Relaxed point defects in MgZnO2 (I-42d)

Each is one defect in a periodic cell, named by the atoms that it adds and removes. Nearby atoms may have rearranged, and its site needn't be the most stable one. Unless it was free, the lattice is the bulk crystal's, which may come from another functional.

Zn in place of one O atom (Mg20O39Zn21, charge +4), loosely relaxed in r2SCAN:
80
Lattice="-9.0817 4.5409 0 -4.5409 -9.0817 0 4.5409 0 9.1596" pbc="T T T"
Mg -8.86 -4.515 0.014
Mg -4.63 -4.523 0.008
Zn -6.775 -2.211 0.021
Mg -9.047 0.073 0.041
Zn -2.42 -2.383 0.059
Zn -11.493 -4.534 0.224
O -5.739 -5.668 1.122
O -3.43 1.149 1.125
O -10.218 -5.595 1.175
O -3.508 -3.459 1.19
O -7.933 -3.334 1.176
O -1.195 -1.2 1.186
O -10.182 -1.077 1.182
O -5.637 -1.083 1.153
O -7.946 1.167 1.206
Zn -6.833 -4.478 2.33
Zn -2.292 -4.486 2.341
Mg -4.58 -2.259 2.316
Mg -0.028 -2.27 2.324
Mg -9.024 -2.196 2.314
Zn -6.769 0.001 2.345
Zn -2.338 -0.017 2.291
Mg -4.491 2.232 2.315
Mg -4.791 -6.581 2.481
Zn -11.077 -4.733 2.802
O -7.96 -5.676 3.441
O -3.421 -5.672 3.422
O -1.186 1.137 3.406
O -5.7 -3.368 3.473
O -1.147 -3.379 3.455
O -10.149 -3.306 3.484
O -3.435 -1.155 3.458
O 1.122 -1.156 3.467
O -7.928 -1.095 3.468
O -5.662 1.198 3.468
Mg -2.274 -6.727 4.583
Zn -8.995 -4.521 4.644
Zn -4.547 -4.489 4.591
Zn -0.008 -4.513 4.594
Mg -2.28 -2.269 4.583
Mg -6.812 -2.215 4.601
Zn -4.555 -0.018 4.575
Zn -0.092 0.013 4.582
Mg -6.832 2.22 4.635
Mg -2.306 2.249 4.587
O -3.443 -7.899 5.608
O -5.71 -5.676 5.681
O -1.153 -5.64 5.728
O -1.157 -1.146 5.728
O -3.377 1.11 5.743
O -5.682 3.43 5.739
O -7.92 -3.351 5.751
O -3.418 -3.388 5.76
O 1.123 -3.383 5.756
O -5.712 -1.106 5.796
Mg -6.801 -4.528 6.749
Mg 2.152 0.057 6.729
Zn -4.627 2.128 6.732
Zn -4.53 -6.774 6.81
Zn -0.044 -6.788 6.846
Zn -4.438 -2.148 6.8
Mg -2.248 -4.509 6.861
Zn -0.01 -2.251 6.888
Mg -2.247 -0.027 6.867
Mg -6.856 0.058 6.87
O -1.208 -7.955 7.921
O -3.395 -5.66 7.969
O 1.089 -5.631 8.028
O -1.16 -3.376 8.023
O 1.227 -1.109 8.004
O -1.065 1.095 7.966
O -3.427 -1.08 8.054
O -5.68 1.165 8.051
O -3.377 3.494 8.126
O -5.803 -3.504 8.203
Mg 3.94 -0.458 8.729
Zn -6.583 -1.874 8.949
Zn -2.293 -6.834 9.123
Mg 0.057 -0.027 9.146
Zn -2.221 1.974 9.148

Zn in place of one O atom (Mg20O39Zn21, charge -2), loosely relaxed in r2SCAN:
80
Lattice="-9.0817 4.5409 0 -4.5409 -9.0817 0 4.5409 0 9.1596" pbc="T T T"
Mg -9.024 -4.521 0.012
Zn -6.758 2.332 0.009
Zn -11.154 -2.222 0.116
Zn -3.676 -8.242 0.917
O -10.05 -5.734 1.147
O -5.777 -5.614 1.149
O -1.333 -1.466 1.121
O -5.598 -1.14 1.132
O -3.375 1.082 1.123
O -7.872 1.171 1.14
O -3.539 -3.533 1.188
O -7.954 -3.346 1.151
O -10.05 -0.972 1.183
Zn -2.157 -0.036 2.225
Zn -11.087 -4.466 2.325
Zn -6.857 -4.464 2.324
Zn -2.245 -4.524 2.309
Mg -4.528 -2.282 2.306
Mg -9.054 -2.217 2.305
Zn -6.761 -0.006 2.276
Mg -4.433 2.217 2.293
Mg -9.031 2.293 2.253
Mg -4.75 -6.647 2.411
O -1.07 -3.383 3.438
O -3.354 -1.174 3.414
O -7.878 -1.144 3.444
O -5.596 1.126 3.422
O -7.851 3.397 3.408
O -7.924 -5.691 3.467
O -3.432 -5.659 3.455
O -5.669 -3.372 3.469
O -1.223 1.19 3.498
O -10.071 -3.325 3.571
Zn -0.011 -0.019 4.458
Mg -6.765 2.215 4.531
Mg -2.26 -6.77 4.567
Zn -4.544 -4.499 4.641
Mg -6.791 -2.262 4.611
Mg -2.215 -2.272 4.555
Zn -9.047 -0.015 4.58
Zn -4.473 -0.038 4.561
Mg -6.827 -6.773 4.66
Zn -9.009 -4.54 4.669
O -3.49 -7.882 5.596
O -1.135 -5.661 5.726
O -3.325 -3.391 5.715
O -5.636 -1.141 5.714
O -1.101 -1.143 5.705
O -7.866 1.11 5.709
O -3.343 1.102 5.74
O -5.69 3.365 5.707
O -5.72 -5.622 5.78
O -7.874 -3.385 5.778
Mg 2.089 -0.035 6.623
Zn 0.024 -2.329 6.831
Zn -4.529 2.204 6.807
Zn -4.513 -6.766 6.874
Zn 0.004 -6.822 6.907
Mg -2.246 -4.542 6.868
Zn -4.46 -2.237 6.865
Mg -6.781 -0.049 6.851
Mg -2.19 -0.004 6.86
Mg -6.814 -4.488 6.969
O -1.343 -8.005 7.731
O -3.364 -5.65 8.018
O -5.562 -3.398 7.99
O -1.105 -3.442 8.011
O -7.888 -1.141 8.032
O -3.33 -1.084 8.013
O 1.176 -1.136 7.97
O -5.655 1.087 7.978
O -1.094 1.136 8.009
O -3.476 3.43 8.031
Mg 3.867 -0.419 8.787
Zn -2.205 -6.886 9.126
Mg -0.033 -4.639 9.145
Zn 2.079 -2.528 9.104
Mg 0.042 -0.008 9.136
Mg -4.439 0.075 9.137
Zn -2.221 -2.269 9.158

Zn in place of one O atom (Mg20O39Zn21, charge +3, atomic moments summing to 0.6 μB), relaxed in r2SCAN:
80
Lattice="-9.0817 4.5409 0 -4.5409 -9.0817 0 4.5409 0 9.1596" pbc="T T T"
Mg -8.905 -4.523 0.002
Mg -4.615 -4.523 0.001
Zn -2.397 -2.358 0.026
Zn -6.791 -2.217 0.016
Mg -9.041 0.071 0.032
Zn -11.58 -4.332 0.299
O -5.698 -5.693 1.125
O -10.239 -5.585 1.126
O -3.443 1.151 1.126
O -3.488 -3.451 1.175
O -7.934 -3.363 1.17
O -1.213 -1.205 1.191
O -10.163 -1.072 1.185
O -5.647 -1.098 1.155
O -7.947 1.179 1.191
Zn -6.814 -4.513 2.315
Zn -2.289 -4.493 2.338
Mg -4.574 -2.267 2.309
Mg -0.03 -2.272 2.329
Mg -9.031 -2.224 2.313
Zn -6.786 0.008 2.326
Zn -2.351 -0.013 2.298
Mg -4.523 2.261 2.292
Mg -4.687 -6.691 2.4
Zn -11.168 -4.676 2.721
O -7.962 -5.684 3.429
O -3.41 -5.701 3.416
O -1.167 1.125 3.4
O -5.69 -3.387 3.461
O -1.152 -3.383 3.466
O -10.153 -3.328 3.495
O -3.442 -1.157 3.458
O 1.12 -1.177 3.491
O -7.928 -1.112 3.461
O -5.665 1.193 3.45
Mg -2.269 -6.75 4.597
Zn -9.005 -4.53 4.634
Zn -4.545 -4.53 4.579
Zn -0.002 -4.523 4.594
Mg -2.301 -2.275 4.593
Mg -6.799 -2.23 4.592
Zn -4.55 -0.001 4.583
Zn -0.081 -0.005 4.594
Mg -6.813 2.227 4.634
Mg -2.293 2.249 4.563
O -3.435 -7.92 5.636
O -5.706 -5.695 5.685
O -1.145 -5.653 5.735
O -7.908 -3.367 5.746
O -1.181 -1.144 5.732
O -3.384 1.139 5.743
O -5.677 3.428 5.74
O -3.431 -3.406 5.754
O 1.132 -3.388 5.752
O -5.698 -1.113 5.776
Zn -4.535 -6.793 6.827
Mg -6.782 -4.537 6.765
Mg 2.171 0.03 6.761
Zn -4.583 2.202 6.793
Zn -0.018 -6.801 6.853
Mg -2.256 -4.52 6.857
Zn -0.025 -2.258 6.875
Zn -4.494 -2.209 6.851
Mg -2.273 -0.017 6.873
Mg -6.827 0.053 6.862
O -1.215 -7.949 7.929
O -3.397 -5.662 7.975
O 1.104 -5.616 8.014
O -1.167 -3.389 8.021
O -3.433 -1.092 8.046
O 1.176 -1.114 7.999
O -1.1 1.105 7.982
O -5.668 1.161 8.042
O -5.747 -3.474 8.132
O -3.347 3.521 8.124
Mg 4.056 -0.326 8.862
Zn -6.64 -1.908 9.016
Zn -2.3 -6.82 9.135
Mg 0.025 -0.019 9.146
Zn -2.226 2.088 9.156

Zn in place of one O atom (Mg20O39Zn21, charge -1, atomic moments summing to 0.6 μB), loosely relaxed in r2SCAN:
80
Lattice="-9.0817 4.5409 0 -4.5409 -9.0817 0 4.5409 0 9.1596" pbc="T T T"
Mg -9.05 -4.504 0.029
Zn -6.797 -2.259 0.005
Zn -6.745 2.328 0.033
Zn -12.373 -3.752 0.818
O -5.73 -5.671 1.137
O -1.283 -1.344 1.137
O -5.626 -1.132 1.138
O -3.378 1.082 1.128
O -10.054 -5.728 1.176
O -3.511 -3.488 1.163
O -7.949 -3.362 1.165
O -10.067 -0.992 1.151
O -7.882 1.181 1.151
Mg -4.619 -6.757 2.308
Zn -6.837 -4.52 2.305
Zn -2.262 -4.54 2.286
Mg -4.549 -2.284 2.296
Mg -9.081 -2.244 2.301
Zn -6.778 0.004 2.291
Zn -2.244 -0.05 2.277
Mg -4.438 2.212 2.305
Mg -9.042 2.289 2.276
Zn -11.176 -4.679 2.534
O -3.417 -5.692 3.426
O -5.682 -3.385 3.45
O -1.107 -3.399 3.42
O -3.382 -1.195 3.429
O -7.906 -1.144 3.436
O -5.599 1.121 3.44
O -1.164 1.147 3.429
O -7.912 -5.709 3.468
O -10.099 -3.377 3.554
O -7.922 3.272 3.562
Zn -0.027 -0.042 4.522
Mg -6.769 -6.799 4.606
Mg -2.267 -6.801 4.567
Zn -4.54 -4.533 4.588
Mg -6.795 -2.256 4.597
Mg -2.238 -2.298 4.561
Zn -9.071 -0.013 4.574
Zn -4.47 -0.034 4.572
Mg -6.745 2.178 4.605
Zn -8.988 -4.548 4.659
O -3.478 -7.906 5.634
O -1.158 -5.67 5.718
O -3.361 -3.412 5.703
O -1.15 -1.159 5.72
O -5.644 -1.125 5.713
O -7.914 1.117 5.716
O -3.324 1.116 5.717
O -5.665 3.372 5.731
O -5.704 -5.635 5.754
O -7.881 -3.375 5.771
Mg 2.125 -0.034 6.683
Zn -0.014 -2.328 6.847
Zn -4.465 -2.236 6.848
Mg -6.76 0.03 6.816
Zn -4.479 2.226 6.813
Zn -4.528 -6.771 6.872
Zn -0.003 -6.812 6.901
Mg -6.786 -4.478 6.93
Mg -2.27 -4.546 6.861
Mg -2.204 0.005 6.868
O -1.326 -7.987 7.815
O 1.133 -5.535 7.913
O -3.404 -5.633 8.017
O -5.58 -3.368 7.998
O -1.156 -3.428 8.016
O -3.355 -1.077 8.008
O 1.138 -1.142 7.972
O -5.635 1.136 7.988
O -1.106 1.14 8.017
O -3.415 3.441 8.027
Mg 4.009 -0.348 8.829
Zn -2.274 -6.842 9.121
Mg -0.048 -4.593 9.139
Zn 2.124 -2.44 9.119
Zn -6.681 -2.006 9.076
Mg 0.023 -0.007 9.14
Mg -4.438 0.09 9.143

One O vacancy (Mg40O79Zn40, charge +2), relaxed in r2SCAN:
159
Lattice="9.0817 4.5409 -9.1596 4.5409 -9.0817 -9.1596 -4.5409 9.0817 -9.1596" pbc="T T T"
O 7.918 5.676 -24.024
Mg 6.807 2.261 -22.902
Zn 9.064 4.539 -22.858
Mg 6.745 6.786 -22.852
O 5.688 1.125 -21.76
O 7.914 3.402 -21.753
O 10.214 1.127 -21.738
O 5.654 5.651 -21.727
Zn 4.579 2.287 -20.657
Mg 6.808 -0.004 -20.611
Mg 11.341 0 -20.603
Zn 9.069 2.271 -20.594
Mg 6.801 4.532 -20.598
Zn 4.524 6.82 -20.593
O 10.206 -1.115 -19.464
O 3.406 1.097 -19.464
O 7.925 1.123 -19.463
O 5.648 3.423 -19.451
O 3.388 5.65 -19.454
O 7.938 5.661 -19.473
O 5.676 7.967 -19.469
Zn 2.54 2.532 -18.589
Zn 11.31 -2.272 -18.331
Mg 4.569 -0.005 -18.318
Mg 9.059 0.002 -18.33
Zn 6.812 2.28 -18.314
Mg 4.58 4.603 -18.309
Zn 6.826 6.827 -18.322
Mg 4.549 9.079 -18.316
O 10.2 -3.412 -17.173
O 3.437 -1.147 -17.176
O 7.958 -1.138 -17.176
O 5.653 1.139 -17.171
O 10.173 1.149 -17.195
O 3.429 3.421 -17.172
O 7.955 3.421 -17.178
O 1.111 5.674 -17.184
O 5.677 5.705 -17.158
O 3.424 7.951 -17.179
O 5.661 10.227 -17.176
O 3.413 12.481 -17.143
Zn 11.304 -4.555 -16.013
Mg 4.593 -2.325 -16.038
Mg 9.072 -2.276 -16.038
Zn 6.821 0.005 -16.035
Zn 11.288 0.046 -16.048
Mg 4.573 2.29 -16.029
Mg 9.068 2.286 -16.037
Zn 2.267 4.588 -16.025
Zn 6.83 4.564 -16.018
Mg 4.547 6.833 -16.024
Zn 2.271 9.072 -16.021
Mg 4.538 11.331 -16.021
Zn 2.554 -0.255 -15.756
Mg -0.26 2.528 -15.782
O 10.198 -5.707 -14.874
O 3.4 -3.367 -14.89
O 7.944 -3.385 -14.884
O 10.231 -1.168 -14.9
O 1.132 -1.149 -14.879
O 5.665 -1.143 -14.899
O 3.422 1.176 -14.883
O 7.949 1.154 -14.887
O 1.16 3.397 -14.881
O 5.688 3.401 -14.881
O 3.411 5.701 -14.893
O 7.961 5.707 -14.873
O 1.132 7.918 -14.889
O 5.679 7.951 -14.887
O 3.403 10.234 -14.883
Zn 4.541 -4.537 -13.753
Mg 6.814 -2.255 -13.75
Zn 9.078 -0.008 -13.759
Mg 6.816 6.834 -13.752
Zn 9.059 -4.551 -13.741
Mg 2.262 -2.311 -13.697
Zn 4.598 -0.005 -13.693
Mg 2.28 2.282 -13.719
Mg 6.827 2.282 -13.741
Zn -0.001 4.58 -13.698
Zn 4.54 4.552 -13.746
Mg 2.274 6.815 -13.743
Zn -0.001 9.069 -13.75
Zn 4.53 9.075 -13.737
O 3.39 -5.66 -12.592
O 7.905 -5.682 -12.578
O 5.676 -3.376 -12.615
O 3.379 -1.119 -12.617
O 7.931 -1.129 -12.596
O 1.155 1.135 -12.61
O 5.717 1.149 -12.589
O 10.257 1.108 -12.618
O -1.153 3.386 -12.624
O 3.41 3.405 -12.595
O 7.943 3.41 -12.572
O 1.17 5.674 -12.591
O 5.683 5.706 -12.62
O -1.148 7.926 -12.603
O 3.379 7.948 -12.596
Zn 4.528 -6.815 -11.488
Mg 6.796 -4.488 -11.491
Zn 4.533 -2.251 -11.457
Mg 2.267 0.007 -11.451
Zn 9.097 2.211 -11.507
Zn -0.002 2.262 -11.451
Mg -2.258 4.524 -11.456
Mg 6.765 4.559 -11.504
Zn 0.013 6.809 -11.453
Zn 4.53 6.817 -11.456
Mg -2.26 9.062 -11.476
Mg 6.823 0.006 -11.44
Zn 4.551 2.27 -11.441
Mg 2.287 4.534 -11.449
O 5.666 -5.652 -10.314
O 3.399 -3.41 -10.318
O 1.127 -1.106 -10.315
O 5.675 -1.109 -10.31
O 3.414 1.116 -10.314
O 7.962 1.138 -10.294
O 1.141 3.412 -10.325
O 5.708 3.43 -10.3
O -1.12 5.645 -10.315
O 3.419 5.651 -10.308
O 7.932 5.666 -10.321
O -3.374 7.936 -10.319
O 1.135 7.959 -10.303
Mg 8.836 4.269 -9.413
Mg 4.526 -4.514 -9.173
Zn 2.255 -2.258 -9.173
Zn 6.803 -2.254 -9.159
Mg -0.004 0.01 -9.164
Mg 4.526 -0.009 -9.159
Zn 2.271 2.264 -9.17
Mg 0.018 4.524 -9.173
Mg 4.541 4.531 -9.161
Zn -2.252 6.764 -9.172
Zn 2.281 6.802 -9.171
Zn 6.762 2.221 -9.147
O 3.408 -5.668 -8.047
O 3.413 -1.144 -8.018
O 1.118 1.138 -8.02
O 5.644 1.117 -8.001
O -1.108 3.416 -8.016
O 3.431 3.392 -8.024
O 1.142 5.652 -8.032
Mg 4.537 -2.268 -6.878
Zn 2.263 -0.002 -6.877
Mg 0.008 2.276 -6.873
Mg 4.523 2.255 -6.864
Zn -2.264 4.539 -6.875
Zn 2.29 4.521 -6.872
O 3.41 -3.419 -5.746
O 1.133 -1.16 -5.725
O 3.394 1.142 -5.716
O 1.138 3.393 -5.722
Mg 2.279 -2.28 -4.6
Zn 0.005 -0.002 -4.587
Mg 2.26 2.263 -4.582
O 1.154 1.128 -3.422

One Mg vacancy (Mg39O80Zn40, charge -2), relaxed in r2SCAN:
159
Lattice="9.0817 4.5409 -9.1596 4.5409 -9.0817 -9.1596 -4.5409 9.0817 -9.1596" pbc="T T T"
O 7.928 5.712 -24.019
Mg 6.836 2.282 -22.925
Mg 6.807 6.837 -22.893
O 5.723 1.15 -21.763
O 7.941 3.409 -21.754
O 10.241 1.121 -21.74
O 5.699 5.699 -21.739
Mg 6.818 0.003 -20.61
Mg 11.356 -0.032 -20.597
Zn 4.557 2.28 -20.617
Zn 9.083 2.26 -20.61
Mg 6.824 4.55 -20.619
Zn 4.547 6.838 -20.598
O 10.172 -1.083 -19.451
O 3.436 1.144 -19.477
O 7.932 1.134 -19.456
O 5.69 3.445 -19.469
O 3.415 5.676 -19.463
O 7.953 5.662 -19.46
O 5.683 7.983 -19.453
Zn 11.37 -2.291 -18.314
Mg 4.522 0.004 -18.319
Mg 9.062 0.014 -18.306
Zn 2.245 2.25 -18.315
Zn 6.796 2.284 -18.311
Mg 4.553 4.559 -18.322
Zn 2.27 6.812 -18.307
Zn 6.819 6.828 -18.318
Mg 4.54 9.106 -18.308
O 10.166 -3.383 -17.162
O 3.455 -1.15 -17.159
O 7.943 -1.121 -17.163
O 5.645 1.147 -17.176
O 10.177 1.15 -17.16
O 7.964 3.413 -17.169
O 3.454 3.45 -17.177
O 1.11 5.682 -17.169
O 5.674 5.689 -17.173
O 3.432 7.944 -17.171
O 5.681 10.192 -17.152
O 1.272 1.283 -17.025
O 3.27 12.351 -17.032
Zn 11.367 -4.531 -16.061
Zn 2.251 -0.004 -16.062
Mg 4.558 11.377 -16.054
Mg 4.553 -2.276 -16.027
Mg 9.07 -2.259 -16.027
Zn 6.785 0.013 -16.025
Zn 11.342 0.016 -16.012
Mg -0.019 2.253 -16.049
Mg 4.506 2.269 -16.031
Mg 9.076 2.286 -16.01
Zn 2.256 4.515 -16.033
Zn 6.804 4.539 -16.017
Mg 4.542 6.808 -16.023
Zn 2.285 9.109 -16.036
O 3.422 -3.393 -14.886
O 7.945 -3.38 -14.874
O 1.154 -1.166 -14.862
O 5.677 -1.157 -14.872
O 10.2 -1.145 -14.881
O 7.926 1.164 -14.887
O 1.1 3.417 -14.862
O 5.663 3.383 -14.89
O 3.392 5.695 -14.891
O 7.951 5.683 -14.877
O 1.151 7.933 -14.892
O 5.691 7.903 -14.871
O 3.438 10.212 -14.867
O 10.192 -5.684 -14.849
O 3.428 1.146 -14.847
Zn 0 0.001 -13.772
Mg 2.244 2.264 -13.765
Zn 4.555 -4.548 -13.745
Zn 9.09 -4.529 -13.724
Mg 2.275 -2.293 -13.737
Mg 6.812 -2.269 -13.733
Zn 4.529 -0.011 -13.724
Zn 9.069 0.014 -13.739
Mg 6.79 2.27 -13.731
Zn 4.519 4.533 -13.745
Zn -0.01 4.567 -13.725
Mg 2.271 6.814 -13.737
Mg 6.822 6.789 -13.709
Zn 0.023 9.094 -13.745
Zn 4.552 9.062 -13.732
O 3.397 -5.651 -12.623
O 7.934 -5.662 -12.585
O 5.703 -3.405 -12.594
O 3.381 -1.159 -12.579
O 7.923 -1.134 -12.593
O 1.141 1.135 -12.593
O 5.689 1.123 -12.585
O 10.228 1.116 -12.619
O -1.159 3.423 -12.578
O 3.359 3.396 -12.604
O 7.914 3.393 -12.607
O 5.669 5.647 -12.609
O 1.151 5.698 -12.58
O 3.391 7.934 -12.584
O -1.128 7.984 -12.608
Mg 2.257 -0.008 -11.46
Zn 4.526 2.267 -11.458
Mg 2.266 4.545 -11.451
Zn 4.545 -6.832 -11.41
Mg 6.82 -4.532 -11.441
Zn 4.537 -2.297 -11.439
Mg 6.803 -0.007 -11.441
Zn -0.001 2.283 -11.45
Zn 9.078 2.296 -11.405
Mg 6.831 4.528 -11.418
Mg -2.271 4.578 -11.435
Zn -0.024 6.835 -11.435
Zn 4.568 6.801 -11.439
Mg -2.289 9.103 -11.418
O 7.804 5.812 -10.436
O -3.264 7.821 -10.434
O 5.695 -5.63 -10.307
O 3.4 -3.438 -10.292
O 1.13 -1.121 -10.301
O 5.667 -1.135 -10.304
O 3.393 1.097 -10.312
O 7.929 1.091 -10.308
O 1.15 3.414 -10.298
O 5.647 3.405 -10.319
O -1.089 5.633 -10.292
O 3.402 5.656 -10.303
O 1.141 7.979 -10.299
Zn 2.263 -2.286 -9.155
Mg 0.002 0.001 -9.156
Mg 4.529 -0.017 -9.165
Zn 2.288 2.264 -9.158
Zn 6.834 2.294 -9.156
Mg 4.561 4.547 -9.165
Zn -2.287 6.837 -9.155
Zn 2.271 6.815 -9.165
Mg 4.543 -4.562 -9.146
Mg 0.021 4.532 -9.147
O 3.4 -5.646 -7.99
O 3.41 -1.147 -8.014
O 1.122 1.133 -8.012
O 5.627 1.094 -8.021
O -1.095 3.394 -8.004
O 3.441 3.401 -8.021
O 1.139 5.669 -8.005
Mg 4.54 -2.264 -6.862
Zn 2.28 0.004 -6.861
Mg 0.009 2.259 -6.854
Mg 4.574 2.275 -6.875
Zn -2.262 4.528 -6.857
Zn 2.298 4.533 -6.871
O 3.392 -3.358 -5.709
O 1.134 -1.138 -5.716
O 3.42 1.161 -5.732
O 1.158 3.383 -5.732
Mg 2.293 2.276 -4.576
Mg 2.262 -2.243 -4.547
Zn 0.001 0.001 -4.539
O 1.169 1.154 -3.45

One Zn vacancy (Mg40O80Zn39, charge -2), relaxed in r2SCAN:
159
Lattice="9.0817 4.5409 -9.1596 4.5409 -9.0817 -9.1596 -4.5409 9.0817 -9.1596" pbc="T T T"
O 7.786 5.832 -24.191
Mg 6.82 2.288 -22.9
Mg 6.821 6.796 -22.896
O 5.666 1.099 -21.777
O 10.256 1.113 -21.735
O 5.669 5.685 -21.741
O 7.781 3.252 -21.602
Mg 6.83 0.021 -20.622
Zn 4.583 2.279 -20.621
Zn 9.067 2.291 -20.633
Mg 6.824 4.541 -20.621
Zn 4.537 6.821 -20.612
Mg 6.795 9.097 -20.594
O 10.228 -1.136 -19.454
O 3.424 1.126 -19.479
O 3.402 5.664 -19.459
O 5.656 7.977 -19.457
O 7.958 1.072 -19.423
O 5.652 3.441 -19.433
O 7.921 5.677 -19.44
Zn 6.829 2.275 -18.355
Mg 9.078 4.54 -18.35
Zn 11.354 -2.292 -18.281
Mg -0.002 0.002 -18.285
Mg 4.568 0.015 -18.335
Mg 9.091 -0.027 -18.302
Zn 2.29 2.27 -18.316
Mg 4.541 4.562 -18.306
Zn 2.268 6.811 -18.315
Zn 6.809 6.832 -18.316
Mg 4.516 9.089 -18.322
O 10.149 -3.421 -17.214
O 7.964 -1.151 -17.154
O 3.467 -1.115 -17.211
O 10.203 1.114 -17.156
O 1.135 1.158 -17.193
O 5.674 1.151 -17.18
O 3.429 3.423 -17.169
O 7.971 3.412 -17.181
O 1.121 5.676 -17.171
O 5.654 5.698 -17.16
O 3.415 7.947 -17.171
O 5.639 10.203 -17.197
O 3.402 12.469 -17.195
Zn 11.365 -4.531 -16.008
Mg 9.097 -2.292 -16.016
Mg 4.519 -2.246 -16.014
Zn 2.251 -0.004 -16.002
Zn 6.805 0 -16.029
Zn 11.357 -0.045 -16.016
Mg -0.006 2.249 -16.01
Mg 4.552 2.283 -16.036
Mg 9.076 2.264 -16.04
Zn 2.27 4.538 -16.011
Zn 6.818 4.547 -16.045
Mg 4.542 6.833 -16.018
Zn 2.261 9.084 -16.017
Mg 4.541 11.379 -16.01
O 1.287 -1.284 -15.028
O 10.187 -5.718 -14.903
O 3.439 -3.408 -14.861
O 7.944 -3.397 -14.875
O 5.674 -1.141 -14.874
O 10.175 -1.13 -14.861
O 3.429 1.18 -14.896
O 7.929 1.171 -14.884
O 1.135 3.405 -14.886
O 5.686 3.408 -14.889
O 3.409 5.713 -14.883
O 7.951 5.7 -14.886
O 1.124 7.91 -14.885
O 5.683 7.939 -14.877
O 3.396 10.219 -14.892
Zn 4.556 -4.551 -13.733
Zn 9.11 -4.551 -13.744
Mg 2.251 -2.254 -13.736
Mg 6.809 -2.27 -13.745
Zn 4.508 0.009 -13.741
Zn 9.057 0.012 -13.732
Mg 2.251 2.253 -13.735
Mg 6.798 2.282 -13.734
Zn -0.019 4.51 -13.728
Zn 9.079 4.541 -13.738
Zn 4.55 4.56 -13.738
Mg 2.266 6.812 -13.729
Mg 6.819 6.822 -13.739
Zn -0.02 9.062 -13.743
Zn 4.549 9.114 -13.734
O 3.403 -5.688 -12.583
O 7.936 -5.685 -12.6
O 5.712 -3.413 -12.589
O 3.405 -1.143 -12.581
O 7.905 -1.128 -12.588
O 5.681 1.145 -12.597
O 10.212 1.148 -12.582
O -1.187 3.43 -12.573
O 3.406 3.441 -12.612
O 7.921 3.414 -12.587
O 1.138 5.676 -12.601
O 5.708 5.691 -12.589
O -1.175 7.932 -12.591
O 3.395 7.948 -12.602
O 1.286 1.289 -12.44
Mg 6.833 -4.546 -11.455
Zn 4.54 -2.279 -11.454
Mg 2.247 0.001 -11.462
Mg 6.786 0.006 -11.453
Zn 0.001 2.252 -11.47
Zn 4.493 2.263 -11.459
Mg 2.243 4.522 -11.46
Zn 4.546 -6.819 -11.43
Mg 2.278 -4.553 -11.437
Zn 9.072 2.281 -11.427
Mg 6.803 4.544 -11.434
Zn -0.001 6.809 -11.447
Zn 4.535 6.816 -11.446
Mg -2.267 9.08 -11.436
O 5.697 -5.657 -10.313
O 3.421 -3.435 -10.3
O 1.152 -1.138 -10.282
O 5.675 -1.123 -10.299
O 3.421 1.099 -10.275
O 7.922 1.117 -10.311
O 5.652 3.416 -10.318
O 1.112 3.47 -10.264
O -1.152 5.68 -10.293
O 3.383 5.656 -10.324
O 7.951 5.65 -10.294
O -3.413 7.975 -10.293
O 1.15 7.969 -10.324
Mg 4.562 -4.547 -9.165
Zn 2.265 -2.293 -9.158
Zn 2.244 2.266 -9.198
Zn 6.787 2.273 -9.155
Mg 4.506 4.529 -9.176
Zn 2.267 6.812 -9.159
Mg 4.533 -0.023 -9.148
Mg -0.017 4.571 -9.14
Zn -2.276 6.836 -9.119
O 3.438 -5.658 -8.04
O 3.421 -1.158 -8.002
O 1.103 1.13 -8.023
O 5.644 1.118 -8.013
O -1.129 3.428 -7.997
O 3.398 3.393 -8.023
O 1.111 5.696 -7.994
Mg 4.532 -2.294 -6.859
Zn 2.256 -0.007 -6.888
Mg -0.001 2.277 -6.88
Mg 4.521 2.26 -6.88
Zn 2.269 4.544 -6.869
Zn -2.282 4.587 -6.855
O 3.392 -3.398 -5.716
O 1.124 -1.159 -5.727
O 3.387 1.136 -5.734
O 1.144 3.372 -5.725
Mg 2.254 -2.282 -4.579
Mg 2.276 2.261 -4.577
O 1.155 1.128 -3.429
